Relaxed structures from a DFT study of O2 adsorbed on α-cristobalite SiO2(101) with 4.9 single silanols per nm²

They can include metastable forms and reference structures, such as a clean host or a free molecule. Learned potentials proposed many of the starting structures, and made any amorphous part.

A slab (H16O66Si32, net moment 2 μB), relaxed in r2SCAN+rVV10 with the first 40 atoms held:
114
Lattice="12.8567 0 0 -2.0524 12.6918 0 0 0 25" pbc="T T F"
H 7.08 2.814 5
H 3.353 5.987 5
H -0.375 9.16 5
H 8.755 12.333 5
H 1.73 0.184 5.474
H 10.859 3.357 5.474
H 7.132 6.53 5.474
H 3.405 9.703 5.474
O 5.86 1.102 6.332
O 2.133 4.275 6.332
O 11.262 7.448 6.332
O 7.535 10.621 6.332
Si 6.589 2.542 6.355
Si 2.862 5.715 6.355
Si -0.866 8.888 6.355
Si 8.264 12.061 6.355
Si 2.254 0.294 6.843
O 9.267 0.518 6.773
Si 11.383 3.467 6.843
O 5.539 3.691 6.773
Si 7.656 6.64 6.843
O 1.812 6.864 6.773
Si 3.929 9.813 6.843
O 10.941 10.037 6.773
O 0 2.816 6.898
O 9.129 5.989 6.898
O 5.402 9.162 6.898
O 1.675 12.335 6.898
Si 5.232 0.017 7.345
O 2.383 1.84 7.29
Si 1.505 3.19 7.345
O 11.512 5.013 7.29
Si 10.634 6.363 7.345
O 7.785 8.186 7.29
Si 6.907 9.536 7.345
O 4.058 11.358 7.29
O 7.806 2.577 7.414
O 4.078 5.75 7.414
O 0.351 8.923 7.414
O 9.48 12.096 7.414
Si 9.105 1.719 7.853
O 10.408 2.674 7.864
Si 5.378 4.892 7.853
O 6.679 5.848 7.863
Si 1.651 8.065 7.854
O 2.952 9.021 7.863
Si 10.78 11.238 7.855
O -0.775 12.193 7.863
O 5.248 0.658 8.824
O 1.524 3.835 8.822
O 10.654 7.006 8.822
O 6.917 10.178 8.824
O 8.913 1.151 9.354
O 5.188 4.315 9.351
O 1.461 7.491 9.353
O 10.59 10.671 9.357
O 0.053 2.183 10.237
O 9.172 5.363 10.236
O 5.438 8.538 10.248
O 1.721 11.706 10.246
Si 4.565 0.427 10.262
Si 0.841 3.6 10.259
Si 9.969 6.774 10.258
Si 6.237 9.947 10.264
O 3.554 1.644 10.586
O -0.174 4.813 10.583
O 8.961 7.992 10.579
O 5.235 11.169 10.595
Si 9.377 1.375 10.89
Si 5.647 4.54 10.889
Si 1.918 7.71 10.894
Si 11.047 10.888 10.898
O 10.847 0.77 11.149
O 7.118 3.936 11.155
O 5.763 6.109 11.246
O 3.387 7.106 11.161
O -0.339 10.285 11.161
O 9.493 2.943 11.258
O 2.031 9.279 11.258
O -1.695 12.455 11.27
O 5.723 0.452 11.393
Si 12.394 1.148 11.382
O 1.997 3.622 11.392
Si 8.664 4.322 11.379
O 11.123 6.788 11.393
Si 4.935 7.487 11.385
O 7.397 9.96 11.391
Si 1.21 10.661 11.386
Si 3.32 2.759 11.74
Si -0.41 5.926 11.74
Si 8.722 9.099 11.741
Si 4.998 12.288 11.746
O 8.32 0.594 11.836
O 4.588 3.758 11.833
O 0.857 6.927 11.833
O 9.985 10.105 11.838
O -0.227 1.844 12.837
O 8.902 5.011 12.838
O 1.451 11.343 12.847
O 5.178 8.155 12.851
O 8.377 8.355 13.147
H 0.678 1.796 13.178
O 2.968 2.029 13.153
H 9.807 4.965 13.175
O -0.76 5.19 13.15
H 6.087 8.118 13.179
H 2.356 11.292 13.184
O 4.641 11.575 13.165
H 3.36 1.165 13.323
H -0.383 4.317 13.306
H 8.745 7.476 13.29
H 5.102 10.761 13.392
O 7.834 11.389 14.089
O 8.584 12.332 14.067

A slab (H16O66Si32, net moment 2 μB), relaxed in r2SCAN+rVV10 with the first 40 atoms held:
114
Lattice="12.8567 0 0 -2.0524 12.6918 0 0 0 25" pbc="T T F"
H 7.08 2.814 5
H 3.353 5.987 5
H -0.375 9.16 5
H 8.755 12.333 5
H 1.73 0.184 5.474
H 10.859 3.357 5.474
H 7.132 6.53 5.474
H 3.405 9.703 5.474
O 5.86 1.102 6.332
O 2.133 4.275 6.332
O 11.262 7.448 6.332
O 7.535 10.621 6.332
Si 6.589 2.542 6.355
Si 2.862 5.715 6.355
Si -0.866 8.888 6.355
Si 8.264 12.061 6.355
Si 2.254 0.294 6.843
O 9.267 0.518 6.773
Si 11.383 3.467 6.843
O 5.539 3.691 6.773
Si 7.656 6.64 6.843
O 1.812 6.864 6.773
Si 3.929 9.813 6.843
O 10.941 10.037 6.773
O 0 2.816 6.898
O 9.129 5.989 6.898
O 5.402 9.162 6.898
O 1.675 12.335 6.898
Si 5.232 0.017 7.345
O 2.383 1.84 7.29
Si 1.505 3.19 7.345
O 11.512 5.013 7.29
Si 10.634 6.363 7.345
O 7.785 8.186 7.29
Si 6.907 9.536 7.345
O 4.058 11.358 7.29
O 7.806 2.577 7.414
O 4.078 5.75 7.414
O 0.351 8.923 7.414
O 9.48 12.096 7.414
Si 9.105 1.718 7.854
O 10.407 2.675 7.864
Si 5.378 4.892 7.855
O 6.68 5.848 7.863
Si 1.651 8.066 7.852
O 2.953 9.02 7.863
Si 10.78 11.238 7.853
O -0.775 12.194 7.863
O 5.253 0.66 8.822
O 1.513 3.831 8.825
O 10.649 7.004 8.824
O 6.926 10.181 8.822
O 10.591 10.659 9.35
O 8.916 1.145 9.353
O 5.188 4.325 9.357
O 1.459 7.498 9.353
O 9.177 5.359 10.248
O 5.458 8.529 10.238
O 1.716 11.711 10.235
Si 4.567 0.429 10.258
O 0.034 2.195 10.254
Si 0.835 3.603 10.267
Si 9.968 6.773 10.263
Si 6.245 9.946 10.26
O 3.56 1.648 10.579
O -0.165 4.827 10.6
O 8.956 7.989 10.586
O 5.228 11.158 10.584
Si 9.373 1.363 10.894
Si 5.646 4.542 10.898
Si 1.925 7.723 10.889
Si 11.051 10.884 10.888
O 3.394 7.116 11.146
O 10.842 0.757 11.161
O 7.116 3.937 11.16
O -0.335 10.281 11.155
O -1.69 12.454 11.242
O 9.486 2.931 11.259
O 5.761 6.109 11.27
O 2.043 9.291 11.255
O 5.721 0.443 11.392
Si 12.39 1.139 11.387
O 1.997 3.616 11.392
Si 8.665 4.314 11.387
O 11.125 6.799 11.393
Si 4.942 7.493 11.381
O 7.401 9.969 11.392
Si 1.212 10.668 11.378
Si 3.321 2.754 11.741
Si -0.403 5.948 11.747
Si 8.724 9.105 11.741
Si 4.992 12.271 11.74
O 8.311 0.58 11.833
O 4.585 3.76 11.839
O 0.867 6.946 11.836
O 9.993 10.104 11.832
O 8.905 4.994 12.848
O 5.175 8.187 12.838
O 1.451 11.357 12.837
O -0.226 1.797 12.856
O 2.978 2.009 13.148
H 0.682 1.763 13.185
H 9.809 4.94 13.189
O -0.759 5.242 13.17
H 6.078 8.137 13.181
O 8.373 8.376 13.154
H 2.356 11.308 13.174
O 4.64 11.537 13.15
H 3.345 1.129 13.289
H 8.768 7.515 13.326
H 5.019 10.665 13.309
H -0.27 4.453 13.421
O 2.422 5.031 14.097
O 3.136 6.001 14.066

A slab (H16O66Si32, net moment 2 μB), relaxed in r2SCAN+rVV10 with the first 40 atoms held:
114
Lattice="12.8567 0 0 -2.0524 12.6918 0 0 0 25" pbc="T T F"
H 7.08 2.814 5
H 3.353 5.987 5
H -0.375 9.16 5
H 8.755 12.333 5
H 1.73 0.184 5.474
H 10.859 3.357 5.474
H 7.132 6.53 5.474
H 3.405 9.703 5.474
O 5.86 1.102 6.332
O 2.133 4.275 6.332
O 11.262 7.448 6.332
O 7.535 10.621 6.332
Si 6.589 2.542 6.355
Si 2.862 5.715 6.355
Si -0.866 8.888 6.355
Si 8.264 12.061 6.355
Si 2.254 0.294 6.843
O 9.267 0.518 6.773
Si 11.383 3.467 6.843
O 5.539 3.691 6.773
Si 7.656 6.64 6.843
O 1.812 6.864 6.773
Si 3.929 9.813 6.843
O 10.941 10.037 6.773
O 0 2.816 6.898
O 9.129 5.989 6.898
O 5.402 9.162 6.898
O 1.675 12.335 6.898
Si 5.232 0.017 7.345
O 2.383 1.84 7.29
Si 1.505 3.19 7.345
O 11.512 5.013 7.29
Si 10.634 6.363 7.345
O 7.785 8.186 7.29
Si 6.907 9.536 7.345
O 4.058 11.358 7.29
O 7.806 2.577 7.414
O 4.078 5.75 7.414
O 0.351 8.923 7.414
O 9.48 12.096 7.414
Si 9.106 1.719 7.853
O 10.408 2.675 7.863
Si 5.378 4.891 7.852
O 6.679 5.848 7.863
Si 1.651 8.064 7.853
O 2.952 9.021 7.863
Si 10.78 11.238 7.854
O -0.775 12.194 7.863
O 5.246 0.664 8.82
O 1.521 3.835 8.822
O 10.657 7.009 8.821
O 6.91 10.172 8.829
O 5.189 4.305 9.345
O 8.92 1.15 9.354
O 1.461 7.489 9.351
O 10.593 10.667 9.354
O 0.047 2.193 10.243
O 9.163 5.374 10.232
O 1.721 11.711 10.243
Si 4.56 0.435 10.257
Si 0.838 3.607 10.261
Si 9.965 6.781 10.254
O 5.431 8.552 10.273
Si 6.236 9.957 10.277
O 3.546 1.65 10.578
O -0.174 4.823 10.583
O 8.96 8.004 10.569
O 5.242 11.186 10.609
Si 9.383 1.384 10.89
Si 5.649 4.536 10.882
Si 1.919 7.712 10.891
Si 11.053 10.89 10.893
O 10.848 0.773 11.162
O 9.504 2.955 11.244
O 7.12 3.933 11.152
O 5.765 6.107 11.224
O 3.384 7.099 11.16
O 2.038 9.282 11.247
O -0.333 10.287 11.161
O -1.69 12.459 11.255
O 5.718 0.467 11.385
Si 12.398 1.149 11.384
O 1.994 3.629 11.393
Si 8.665 4.327 11.373
O 11.116 6.794 11.392
Si 4.932 7.48 11.391
O 7.4 9.968 11.403
Si 1.217 10.663 11.382
Si 3.318 2.763 11.736
Si -0.413 5.936 11.739
Si 8.728 9.105 11.737
Si 4.995 12.314 11.749
O 8.319 0.618 11.838
O 4.589 3.759 11.829
O 0.852 6.939 11.832
O 9.992 10.11 11.835
O -0.216 1.829 12.846
O 8.903 5.013 12.833
O 1.464 11.34 12.844
O 5.17 8.107 12.872
O 2.968 2.031 13.148
O 8.397 8.351 13.142
H 0.692 1.787 13.176
H 9.809 4.964 13.17
O -0.764 5.203 13.15
H 6.083 8.085 13.189
H 2.371 11.292 13.176
O 4.62 11.63 13.175
H 3.371 1.173 13.322
H -0.367 4.343 13.321
H 8.764 7.47 13.274
H 5.178 10.927 13.519
O 6.671 10.203 14.982
O 6.612 9.174 15.607

A slab (H16O66Si32), relaxed in r2SCAN+rVV10 with the first 40 atoms held:
114
Lattice="12.8567 0 0 -2.0524 12.6918 0 0 0 25" pbc="T T F"
H 7.08 2.814 5
H 3.353 5.987 5
H -0.375 9.16 5
H 8.755 12.333 5
H 1.73 0.184 5.474
H 10.859 3.357 5.474
H 7.132 6.53 5.474
H 3.405 9.703 5.474
O 5.86 1.102 6.332
O 2.133 4.275 6.332
O 11.262 7.448 6.332
O 7.535 10.621 6.332
Si 6.589 2.542 6.355
Si 2.862 5.715 6.355
Si -0.866 8.888 6.355
Si 8.264 12.061 6.355
Si 2.254 0.294 6.843
O 9.267 0.518 6.773
Si 11.383 3.467 6.843
O 5.539 3.691 6.773
Si 7.656 6.64 6.843
O 1.812 6.864 6.773
Si 3.929 9.813 6.843
O 10.941 10.037 6.773
O 0 2.816 6.898
O 9.129 5.989 6.898
O 5.402 9.162 6.898
O 1.675 12.335 6.898
Si 5.232 0.017 7.345
O 2.383 1.84 7.29
Si 1.505 3.19 7.345
O 11.512 5.013 7.29
Si 10.634 6.363 7.345
O 7.785 8.186 7.29
Si 6.907 9.536 7.345
O 4.058 11.358 7.29
O 7.806 2.577 7.414
O 4.078 5.75 7.414
O 0.351 8.923 7.414
O 9.48 12.096 7.414
Si 9.097 1.718 7.845
O 10.411 2.662 7.869
Si 5.381 4.893 7.851
O 6.681 5.849 7.863
Si 1.651 8.065 7.857
O 2.953 9.02 7.863
Si 10.779 11.239 7.86
O -0.774 12.195 7.864
O 5.267 0.661 8.821
O 1.505 3.784 8.845
O 10.677 7.013 8.819
O 6.945 10.182 8.82
O 8.806 1.139 9.32
O 5.213 4.321 9.354
O 1.471 7.498 9.362
O 10.599 10.704 9.377
O 9.338 5.269 10.227
O 5.521 8.478 10.211
O 1.797 11.667 10.239
Si 4.633 0.391 10.272
Si 0.934 3.576 10.336
Si 10.048 6.722 10.271
Si 6.292 9.901 10.262
O 0.209 2.134 10.461
O 3.613 1.591 10.635
O 8.979 7.881 10.626
O 5.258 11.085 10.62
O -0.098 4.762 10.68
O 10.869 0.646 10.819
Si 9.387 1.289 10.818
Si 5.753 4.524 10.87
Si 1.97 7.692 10.895
Si 11.078 10.843 10.922
O 7.23 3.921 11.072
O 3.449 7.083 11.107
O -0.287 10.27 11.118
O 9.566 2.834 11.246
O 5.838 6.084 11.268
O 2.083 9.256 11.288
O 5.807 0.415 11.383
Si 12.322 1.039 11.385
O 2.168 3.665 11.381
Si 8.782 4.24 11.358
O 11.215 6.781 11.386
Si 4.994 7.456 11.361
O 7.462 9.911 11.378
Si 1.257 10.639 11.379
O -1.707 12.387 11.418
Si 3.457 2.757 11.741
O 8.406 0.491 11.827
O 4.748 3.711 11.839
Si -0.34 5.912 11.803
Si 8.76 9.024 11.754
O 10.054 9.989 11.837
Si 5.054 12.22 11.758
O 0.943 6.899 11.858
O 8.997 4.912 12.823
O 5.208 8.16 12.815
O 1.458 11.352 12.832
O 11.962 1.653 12.889
O 3.148 2.092 13.202
H 9.893 4.864 13.185
O -0.718 5.246 13.228
H 6.102 8.098 13.178
O 8.38 8.334 13.179
H 2.35 11.307 13.202
O 4.688 11.521 13.181
H 3.234 1.135 13.292
H 8.801 7.497 13.396
H 5.049 10.644 13.351
H -0.254 4.447 13.531
H 1.603 2.697 13.741
O 0.146 1.542 13.887
O 0.687 2.845 14.079

A slab (H16O66Si32, net moment 2 μB), relaxed in r2SCAN+rVV10 with the first 40 atoms held:
114
Lattice="12.8567 0 0 -2.0524 12.6918 0 0 0 25" pbc="T T F"
H 7.08 2.814 5
H 3.353 5.987 5
H -0.375 9.16 5
H 8.755 12.333 5
H 1.73 0.184 5.474
H 10.859 3.357 5.474
H 7.132 6.53 5.474
H 3.405 9.703 5.474
O 5.86 1.102 6.332
O 2.133 4.275 6.332
O 11.262 7.448 6.332
O 7.535 10.621 6.332
Si 6.589 2.542 6.355
Si 2.862 5.715 6.355
Si -0.866 8.888 6.355
Si 8.264 12.061 6.355
Si 2.254 0.294 6.843
O 9.267 0.518 6.773
Si 11.383 3.467 6.843
O 5.539 3.691 6.773
Si 7.656 6.64 6.843
O 1.812 6.864 6.773
Si 3.929 9.813 6.843
O 10.941 10.037 6.773
O 0 2.816 6.898
O 9.129 5.989 6.898
O 5.402 9.162 6.898
O 1.675 12.335 6.898
Si 5.232 0.017 7.345
O 2.383 1.84 7.29
Si 1.505 3.19 7.345
O 11.512 5.013 7.29
Si 10.634 6.363 7.345
O 7.785 8.186 7.29
Si 6.907 9.536 7.345
O 4.058 11.358 7.29
O 7.806 2.577 7.414
O 4.078 5.75 7.414
O 0.351 8.923 7.414
O 9.48 12.096 7.414
Si 9.105 1.719 7.854
O 10.407 2.675 7.864
Si 5.378 4.892 7.853
O 6.68 5.848 7.863
Si 1.651 8.065 7.854
O 2.953 9.021 7.863
Si 10.779 11.238 7.853
O -0.775 12.193 7.863
O 5.249 0.66 8.823
O 1.521 3.832 8.823
O 10.65 7.005 8.824
O 6.921 10.18 8.823
O 8.915 1.148 9.353
O 5.186 4.317 9.351
O 1.467 7.498 9.357
O 10.584 10.668 9.352
O 0.048 2.184 10.242
O 9.175 5.357 10.24
O 5.449 8.531 10.241
O 1.721 11.705 10.239
Si 4.567 0.426 10.261
Si 0.839 3.598 10.262
Si 9.967 6.77 10.261
Si 6.24 9.945 10.261
O 3.554 1.641 10.586
O -0.173 4.813 10.587
O 8.956 7.986 10.585
O 5.227 11.159 10.591
Si 9.374 1.367 10.893
Si 5.646 4.537 10.89
Si 1.921 7.717 10.898
Si 11.046 10.885 10.89
O -0.34 10.279 11.145
O 10.845 0.762 11.155
O 7.117 3.932 11.153
O 3.392 7.115 11.169
O 9.49 2.934 11.26
O 5.762 6.105 11.252
O 2.033 9.285 11.268
O -1.693 12.452 11.261
O 5.723 0.447 11.392
Si 12.392 1.142 11.383
O 1.996 3.619 11.393
Si 8.664 4.315 11.381
O 11.123 6.789 11.393
Si 4.943 7.488 11.384
O 7.399 9.965 11.39
Si 1.205 10.665 11.38
Si 3.32 2.755 11.741
Si -0.408 5.928 11.741
Si 8.721 9.102 11.739
Si 4.994 12.276 11.745
O 8.315 0.584 11.833
O 4.587 3.756 11.833
O 0.858 6.93 11.831
O 9.99 10.1 11.834
O -0.227 1.827 12.843
O 8.899 5.001 12.841
O 5.198 8.167 12.843
O 1.428 11.357 12.839
H 0.678 1.781 13.18
O 2.97 2.024 13.153
H 9.804 4.953 13.181
O -0.755 5.199 13.155
H 6.111 8.134 13.163
O 8.367 8.371 13.151
H 2.321 11.286 13.204
O 4.646 11.553 13.16
H 3.352 1.155 13.315
H -0.368 4.333 13.32
H 8.757 7.506 13.32
H 5.022 10.683 13.332
O 2.384 8.249 14.282
O 2.92 9.26 14.662
